Relaxed structures: amorphous Si73Al22Zn5 oxide

A learned potential made each cell by melting and quenching, and DFT then relaxed it at 0 K.

A cell of the glass, with its volume free (Al8O66Si26Zn2), relaxed in r2SCAN+rVV10:
102
Lattice="11.4834 0 0 0 11.4834 0 0 0 11.4834" pbc="T T T"
Si 1.33 3.331 0.128
Si 2.243 10.007 0.057
O 3.808 10.421 0.279
O 6.494 11.018 0.362
O 4.95 1.335 0.515
O 8.904 6.716 0.508
Si 8.333 5.18 0.603
Si 7.154 9.47 0.574
O 11.076 0.223 0.883
O 0.47 4.39 1.019
O 2.154 2.482 1.247
O 9.412 4.231 1.27
Al 9.725 1.344 1.367
Al 3.878 2.322 1.474
O 6.982 5.138 1.478
O 1.523 9.837 1.471
O 4.683 3.813 1.643
Al 6.752 0.881 1.671
O 7.052 2.566 1.859
Si 10.769 4.035 2.127
O 8.483 0.331 2.156
Si 6.186 3.885 2.195
O 7.494 9.425 2.169
Al 0.146 10.533 2.183
O 10.798 2.399 2.318
O 10.136 9.756 2.519
O 3.495 1.373 2.923
Si 8.681 10.31 2.878
O 5.844 0.196 2.975
Zn 1.481 1.821 3.019
O 0.633 0.084 3.542
O 10.775 4.785 3.518
Si 4.586 0.587 3.845
O 6.015 3.968 3.835
O 8.528 10.604 4.455
O 3.873 10.882 4.633
O 4.96 1.695 4.984
O 1.473 1.879 5.135
Al 10.104 5.277 5.074
Si 0.663 0.432 5.164
Si 5.511 3.187 5.154
O 9.962 7.001 5.202
O 8.425 4.888 5.38
O 10.676 9.51 5.426
O 10.602 0.492 5.693
Si 9.578 10.676 5.703
O 4.177 3.951 5.834
O 0.925 7.43 5.841
O 3.156 8.726 5.766
Si 3.137 10.314 5.949
Si 10.891 8.007 5.97
O 1.607 10.895 5.998
O 6.68 3.175 6.268
Zn 2.916 2.271 6.351
O 11.074 4.681 6.412
Si 7.348 4.644 6.49
O 3.325 6.319 6.611
Si 2.342 7.613 6.586
O 5.995 5.601 6.654
Si 4.43 5.191 6.936
O 8.687 10.575 7.03
O 3.862 10.674 7.326
O 6.297 0.115 7.513
O 10.488 8.264 7.558
O 4.028 1.742 7.728
Si 0.025 4.658 7.936
Si 4.763 0.352 8.02
O 8.053 4.74 8.004
O 1.621 4.319 8.113
O 1.923 8.106 8.076
Si 7.432 10.566 8.086
O 4.132 4.606 8.427
O 6.845 9.125 8.446
O 11.379 6.113 8.699
O 8.501 2.022 8.852
O 10.624 3.741 8.901
Si 10.565 7.441 8.898
Al 8.952 3.616 9.133
Si 2.723 4.792 9.237
O 4.202 8.487 9.216
Al 7.613 5.905 9.263
O 8.926 7.147 9.425
O 6.115 6.529 9.454
Si 2.77 7.893 9.459
O 8.029 11.109 9.509
O 4.877 0.065 9.637
Al 5.843 8.215 9.559
O 10.546 0.33 9.737
O 2.648 6.303 9.765
Si 8.983 0.869 9.852
O 10.807 8.141 10.372
O 8.214 4.691 10.486
O 2.431 3.901 10.574
O 2.071 8.665 10.687
O 1.554 11.252 10.692
Si 0.196 0.61 10.848
O 0.41 2.217 10.88
Si 9.301 7.882 10.955
Si 4.945 11.406 11.208
O 8.874 1.508 11.349
O 6.144 8.55 11.289
O 8.639 9.268 11.367

A cell of the glass, with its volume free (Al8O66Si26Zn2), relaxed in r2SCAN+rVV10:
102
Lattice="11.3054 0 0 0 11.3054 0 0 0 11.3054" pbc="T T T"
Si 0.768 4.936 0.076
Si 8.636 0.039 0.158
O 3.226 2.515 0.152
Si 9.169 4.683 0.241
O 2.707 9.883 0.228
O 1.012 0.854 0.307
Si 1.701 2.303 0.427
O 4.187 5.248 0.39
O 8.103 9.829 0.39
Al 6.369 10.227 0.439
O 4.858 0.378 0.601
Si 5.015 6.556 0.77
O 1.476 7.739 0.994
O 4.14 7.797 1.356
O 9.337 0.452 1.594
O 1.318 5.01 1.606
O 10.565 9.208 1.562
O 8.951 4.712 1.831
Al 2.912 8.98 1.79
O 6.151 6.271 1.934
Zn 11.245 1.037 1.957
O 1.263 2.513 2.058
Si 0.272 8.099 2.079
Si 4.658 0.157 2.237
O 6.168 10.596 2.283
O 3.61 10.346 2.634
Al 9.659 10.281 2.572
O 10.792 6.88 2.726
Si 1.694 3.966 2.792
O 4.674 1.481 3.037
Al 9.434 5.847 3.003
O 1.424 8.973 3.054
O 3.209 3.961 3.19
Si 6.35 6.807 3.421
O 11.086 11.065 3.411
O 8.362 9.76 3.528
O 6.086 8.383 3.583
Si 6.785 9.817 3.648
O 7.972 6.599 3.815
O 0.667 4.087 4.025
Al 4.048 2.711 4.087
Si 0.758 10.046 4.271
O 5.435 6.085 4.513
O 5.473 3.434 4.738
O 9.764 5.179 4.664
O 11.051 9.038 4.976
O 6.306 10.592 4.972
O 2.776 2.016 5.077
Si 0.001 4.882 5.244
O 1.766 10.87 5.213
Si 5.714 4.805 5.499
Al 8.459 6.052 5.493
O 0.584 6.317 5.55
Si 2.008 1.007 6.03
O 7.232 5.062 6.048
Al 11.107 7.736 6.107
O 0.484 1.492 6.458
O 9.231 7.321 6.513
O 9.088 2.396 6.633
O 11.14 3.996 6.574
Si 6.567 10.55 6.576
O 4.749 4.889 6.804
O 7.41 0.526 7.026
O 7.39 9.195 6.953
Si 10.682 2.518 7.067
O 5.129 10.586 7.301
O 2.96 0.818 7.365
Si 7.677 2.063 7.448
O 6.274 2.875 7.417
O 0.532 8.242 7.538
Si 8.43 8.229 7.736
Si 5.337 4.088 8.091
Si 4.115 0.11 8.243
O 9.561 9.036 8.528
O 10.678 2.449 8.699
O 7.646 7.259 8.732
Si 11.201 9.11 8.71
O 0.354 10.623 8.827
O 6.36 5.039 8.902
O 8.08 2.187 9.009
O 4.156 3.702 9.086
O 3.291 10.35 9.156
O 5.015 0.961 9.326
Si 9.499 2.146 9.763
Si 6.984 6.204 9.784
O 3.088 7.899 10.027
O 0.374 8.325 10.093
O 9.627 0.62 10.348
Zn 1.383 10.853 10.319
O 1.596 5.895 10.397
Si 3.742 9.352 10.369
Si 1.637 7.481 10.621
O 5.31 9.457 10.639
O 8.103 5.511 10.707
Si 5.623 1.361 10.784
Al 4.298 3.769 10.826
O 5.931 6.935 10.76
O 0.856 3.402 10.897
O 9.366 3.145 11.029
O 7.081 0.574 11.079
O 5.799 2.883 11.11
O 10.567 5.467 11.27

A cell of the glass, with its volume free (Al8O65Si26Zn), relaxed in r2SCAN+rVV10:
100
Lattice="11.2696 0 0 0 11.2696 0 0 0 11.2696" pbc="T T T"
O 1.496 10.838 0.023
O 6.495 4.508 0.094
O 6.689 7.145 0.146
Si 0.198 10.047 0.6
O 10.212 11.109 0.747
O 2.61 3.604 0.854
Al 2.932 10.768 0.937
Si 6.838 5.794 0.994
O 8.069 9.149 1.05
O 3.985 0.734 1.452
O 8.641 1.633 1.71
O 8.344 5.855 1.66
O 3.057 9.332 1.806
O 0.451 9.561 2.115
Si 9.751 0.435 2.197
O 0.644 4.685 2.232
Si 2.121 4.013 2.341
O 5.907 5.835 2.349
O 6.333 1.113 2.496
Si 7.948 9.344 2.644
Si 1.822 8.994 2.827
Si 4.773 0.974 2.853
Si 7.566 2.051 2.927
O 6.997 3.561 2.864
O 8.881 10.594 2.999
O 3.086 5.039 3.096
Si 8.732 6.48 3.104
O 1.717 7.437 3.058
O 10.789 1.114 3.169
O 6.462 9.508 3.24
O 1.826 2.75 3.363
O 10.27 6.305 3.356
O 8.456 8.013 3.377
Si 6.419 4.887 3.554
Si 11.096 4.955 3.59
O 4.265 2.282 3.651
O 4.651 11.1 3.988
O 10.166 3.796 4.078
Al 2.413 6.295 4.099
O 1.993 9.879 4.141
O 8.324 1.801 4.298
O 7.773 5.663 4.254
Al 10.067 2.117 4.421
Si 2.881 2.375 4.541
Si 5.757 10.084 4.577
O 5.405 4.754 4.746
O 0.844 5.482 4.85
O 2.531 1.1 5.421
O 3.249 6.992 5.42
O 4.897 9.041 5.422
O 6.895 10.751 5.539
O 3.115 3.63 5.566
Al 2.055 10.744 5.57
O 0.362 7.829 5.886
O 10.715 1.761 5.957
Si 4.596 4.087 5.973
Al 8.095 5.658 6.155
O 9.787 5.954 6.244
Si 0.078 6.29 6.168
Si 3.765 8.245 6.253
O 5.428 2.766 6.452
O 0.547 10.696 6.581
O 2.557 9.316 6.709
O 7.733 4.096 6.786
O 6.829 6.664 6.795
O 9.293 10.949 6.866
Si 7.698 11.21 6.861
Si 10.672 0.563 6.977
Al 0.73 8.984 7.087
O 7.556 1.501 7.245
O 4.6 5.14 7.17
Si 6.826 2.91 7.269
O 0.915 5.836 7.499
O 4.496 7.736 7.608
Si 5.486 6.448 7.661
O 7.044 10.453 8.139
O 11.018 1.118 8.46
O 11.04 8.675 8.468
O 11.122 3.841 8.778
O 6.313 3.11 8.875
Si 0.599 5.262 8.985
O 5.737 6.038 9.19
O 4.839 0.245 9.356
Si 0.002 2.367 9.482
Si 6.316 10.809 9.525
Al 5.365 1.852 9.782
O 2.003 4.912 9.816
O 10.961 6.379 9.766
Si 10.459 7.947 9.773
Al 5.654 4.495 9.857
O 1.595 2.335 9.99
O 8.813 8.057 9.988
O 4.198 3.252 10.119
O 6.915 0.922 10.331
O 6.459 9.464 10.371
Si 2.547 3.534 10.517
O 10.215 2.306 10.661
Zn 8.622 1.513 10.948
Si 7.558 8.421 10.97
O 11.069 8.742 11.034

A cell of the glass, with its volume free (Al8O66Si26Zn2), relaxed in r2SCAN+rVV10:
102
Lattice="11.3933 0 0 0 11.3933 0 0 0 11.3933" pbc="T T T"
O 0.823 1.118 0.008
O 8.445 3.295 0.04
O 2.447 5.948 0.095
O 5.289 6.287 0.193
Si 0.92 5.515 0.265
O 5.438 2.99 0.412
O 4.165 8.383 0.414
Si 7.755 9.08 0.444
Si 2.345 0.722 0.476
O 0.674 3.972 0.501
O 2.46 10.534 0.5
O 9.74 0.629 0.69
Al 3.645 6.718 1.046
Zn 5.513 4.63 1.206
O 7.463 10.456 1.191
O 0.281 6.472 1.45
Si 8.286 3.188 1.637
O 7.804 7.967 1.641
Al 3.258 9.472 1.556
Al 8.358 0.403 1.713
Zn 0.387 2.738 1.756
O 2.394 1.346 1.993
O 7.49 1.865 2.041
O 7.58 4.655 2.038
O 2.434 7.951 2.097
O 9.731 3.026 2.408
O 4.217 5.711 2.392
Si 1.152 7.084 2.652
O 4.136 10.273 2.816
Si 7.379 8.191 3.178
O 9.163 0.199 3.365
Si 1.79 0.811 3.428
O 0.329 1.648 3.368
O 1.436 10.627 3.38
Si 7.925 5.394 3.504
O 1.835 5.911 3.525
O 0.082 8.031 3.51
O 6.337 9.285 3.592
Al 10.023 1.853 3.732
O 9.41 6.001 3.671
O 6.977 6.718 3.715
Si 3.403 5.435 3.8
O 8.785 8.832 3.921
O 3.517 3.904 4.135
Si 4.998 10.046 4.137
Al 9.998 7.459 4.362
O 7.53 4.218 4.498
Al 0.672 9.544 4.456
Si 9.109 10.423 4.552
O 2.685 1.229 4.66
O 4.005 6.433 4.928
O 5.514 11.328 5.001
O 10.592 10.237 5.072
O 9.475 2.496 5.202
O 4.277 9.048 5.174
Al 3.043 2.774 5.376
Si 8.088 3.193 5.632
O 1.482 8.587 5.585
O 7.999 10.859 5.617
O 7.007 1.993 5.716
Si 6.704 0.441 5.978
O 1.522 3.396 6.004
Si 4.288 7.645 5.952
O 9.977 7.641 6.06
O 1.231 6.005 6.458
O 4.192 2.873 6.685
O 5.696 7.448 6.732
Si 1.616 7.553 6.784
O 8.226 4.121 6.926
Si 1.439 4.514 7.112
O 3.184 7.613 7.158
O 6.444 0.315 7.575
Si 10.338 7.855 7.595
O 5.165 5.126 7.815
O 0.522 7.989 7.932
Si 4.177 3.84 7.957
O 0.149 4.283 8.103
O 2.697 4.513 8.133
Al 8.343 5.324 8.08
Si 5.698 6.607 8.131
O 9.885 6.353 8.232
O 9.513 9.015 8.332
O 7.22 6.444 8.63
Si 7.003 0.718 9.043
O 7.828 2.154 9.054
Si 10.742 5.2 9.099
O 4.625 3.066 9.289
O 4.891 7.451 9.269
O 9.288 4.386 9.362
O 8.072 10.958 9.46
Si 9.349 9.974 9.626
O 10.688 10.86 9.869
O 10.309 2.065 9.966
Si 8.931 2.869 9.978
O 5.837 0.9 10.135
O 0.038 5.905 10.318
Si 4.843 2.15 10.598
Si 10.749 0.764 10.847
Si 5.304 7.706 10.798
O 6.59 8.647 10.818
O 3.415 1.456 10.948
O 9.115 9.07 10.958

A cell of the glass, with its volume free (Al8O66Si26Zn2), relaxed in r2SCAN+rVV10:
102
Lattice="11.0903 0 0 0 11.0903 0 0 0 11.0903" pbc="T T T"
Si 6.898 8.738 0.028
Si 0.021 9.521 0.123
O 7.74 10.035 0.514
O 1.184 10.6 0.547
O 2.367 1.841 0.9
Al 9.262 4.692 1.017
O 10.33 3.123 1.08
O 5.129 3.558 1.057
Si 9.029 2.091 1.225
O 6.266 8.022 1.328
O 10.507 8.651 1.347
Si 5.701 6.528 1.397
O 1.512 7.068 1.533
Al 3.806 2.517 1.731
O 8.036 3.329 1.737
O 10.176 5.946 1.706
O 4.171 6.417 1.91
Si 11.04 7.253 2.017
Zn 0.861 2.484 2.124
O 9.359 0.87 2.196
O 6.747 5.617 2.19
Al 6.455 3.935 2.338
O 4.827 1.368 2.48
Si 2.8 6.999 2.531
O 2.794 3.415 2.836
O 3.127 8.462 3.088
Si 9.986 0.406 3.645
O 0.258 1.383 3.639
O 2.319 5.884 3.619
O 11.017 7.492 3.633
O 10.732 10.061 3.712
Si 4.742 0.67 3.911
O 5.8 3.719 3.887
O 3.115 0.227 4.12
Si 2.605 4.402 4.137
O 5.763 10.536 4.051
Al 2.997 9.575 4.346
O 8.683 0.216 4.579
O 7.809 8.568 4.625
Si 11.029 8.767 4.615
O 1.382 3.592 4.812
Al 7.31 10.234 4.827
Zn 1.736 1.471 4.925
O 4.937 1.665 5.18
O 1.467 9.039 5.186
O 7.487 2.562 5.326
Si 5.922 2.965 5.294
O 3.749 4.441 5.292
O 10.119 2.579 5.679
O 8.968 6.169 5.809
Si 8.595 7.762 5.78
O 10.059 8.529 5.886
O 3.836 9.331 5.878
O 2.923 6.711 6.137
Al 0.411 3.434 6.248
O 5.564 6.095 6.325
Si 8.699 2.614 6.389
Si 4.016 5.597 6.429
Al 2.485 8.296 6.499
O 6.655 10.498 6.641
O 5.623 3.48 6.821
O 1.426 2.018 6.892
O 11.06 4.94 6.929
Si 9.521 5.355 7.141
O 7.598 7.881 7.056
Al 5.048 9.658 7.12
O 8.567 1.28 7.309
O 8.62 3.982 7.281
Si 6.293 6.999 7.484
Si 7.325 0.41 7.814
O 3.692 5.05 7.943
O 5.196 8.094 7.857
O 1.722 8.592 7.953
O 3.724 2.235 8.241
Si 5.265 2.707 8.2
O 6.151 1.377 8.3
Si 2.128 2.186 8.371
O 4.202 10.44 8.398
O 9.363 6.244 8.499
O 6.802 6.012 8.658
O 1.603 3.673 8.828
Si 2.579 4.944 9.125
O 7.855 10.666 9.077
O 1.825 6.322 9.375
Si 1.843 7.947 9.398
O 1.695 1.101 9.505
O 5.636 3.571 9.522
Si 8.131 6.27 9.581
Si 4.194 9.789 9.865
O 3.182 8.53 10.115
O 0.537 8.408 10.198
O 7.89 7.73 10.302
O 5.665 9.315 10.278
O 3.377 4.507 10.488
O 10.045 10.474 10.484
Si 8.52 10.943 10.523
Si 4.976 4.419 10.707
O 8.44 5.133 10.678
O 3.685 10.997 10.863
Si 2.217 0.559 10.959
O 8.464 1.437 10.951
O 5.603 5.869 10.977

A cell of the glass, with its volume free (Al8O66Si26Zn2), relaxed in r2SCAN+rVV10:
102
Lattice="11.2831 0 0 0 11.2831 0 0 0 11.2831" pbc="T T T"
O 10.947 3.157 0.335
Si 10.01 8.966 0.366
O 4.132 3.45 0.552
Si 1.149 3.698 0.685
O 6.395 8.396 0.654
O 2.353 8.596 0.89
Zn 7.675 1.793 1.225
O 4.418 10.228 1.28
Si 5.231 0.342 1.404
O 1.9 2.334 1.415
Si 1.044 0.843 1.487
O 6.804 0.219 1.569
O 1.119 4.763 1.89
Al 6.201 7.195 1.865
O 10.184 8.74 1.943
Si 3.03 9.679 1.896
O 8.99 2.775 1.972
O 7.355 5.976 2.032
O 1.986 10.946 2
Al 3.614 2.744 2.079
O 11.052 1.018 2.437
O 4.471 1.306 2.417
O 4.608 6.853 2.525
O 10.292 5.845 2.933
Si 9.963 2.11 3.031
Al 8.489 5.631 3.224
Si 0.22 4.747 3.271
Al 10.343 7.686 3.269
O 6.251 8.421 3.419
O 3.437 9.051 3.36
O 10.938 3.289 3.623
O 3.259 3.51 3.551
Si 4.576 7.932 3.704
O 8.685 7.386 3.946
O 9.091 1.224 4.087
O 8.298 4.254 4.236
O 8.378 9.901 4.196
O 5.725 3.373 4.397
O 0.345 7.846 4.43
Si 7.581 8.516 4.412
O 0.959 5.315 4.603
Si 4.147 3.331 4.89
Si 8.839 11.218 5
Si 6.949 4.142 5.097
O 6.571 5.722 5.279
O 4.608 7.502 5.262
Si 0.655 6.672 5.477
O 3.817 2.025 5.764
O 3.933 4.646 5.834
O 7.035 8.19 5.891
O 10.14 11.056 6.031
Si 5.939 6.959 6.099
O 7.811 0.131 6.291
O 7.216 3.372 6.519
O 10.661 6.568 6.462
O 1.881 6.624 6.597
Al 2.775 5.004 6.99
O 9.564 4.356 7.06
Si 9.158 0.279 7.26
Si 8.475 3.265 7.511
Zn 3.871 1.947 7.576
O 9.227 1.853 7.587
O 5.771 6.564 7.616
Si 10.228 5.657 7.717
O 2.15 3.564 7.841
O 3.423 8.74 7.884
Al 2.421 7.369 8.214
O 4.143 0.07 8.351
O 3.293 5.851 8.438
O 0.211 5.133 8.613
O 9.216 6.541 8.582
O 9.395 10.737 8.624
Si 3.722 9.896 8.927
O 8.015 3.625 9.014
Si 1.078 3.813 9.034
Al 4.916 6.031 9.012
O 4.994 2.245 9.174
O 0.16 2.469 9.195
Al 5.469 0.444 9.542
O 7.173 0.286 9.635
O 7.317 8.1 9.55
O 1.543 7.646 9.667
O 5.556 4.576 9.78
O 5.195 9.779 9.801
Si 8.464 7.009 9.926
O 2.529 10.048 10.015
Si 8.664 11.192 10.021
Si 7.129 4.299 10.151
O 4.829 7.28 10.176
Si 5.946 8.397 10.415
O 9.348 1.325 10.533
O 1.757 4.101 10.519
Si 10.848 1.886 10.59
O 7.798 5.675 10.595
Si 5.095 2.82 10.726
Si 1.634 8.858 10.713
O 9.523 7.57 10.986
O 0.146 9.387 11.012
O 0.568 0.762 11.216
O 4.999 1.085 11.179
O 6.725 3.078 11.202
O 8.955 10.124 11.192
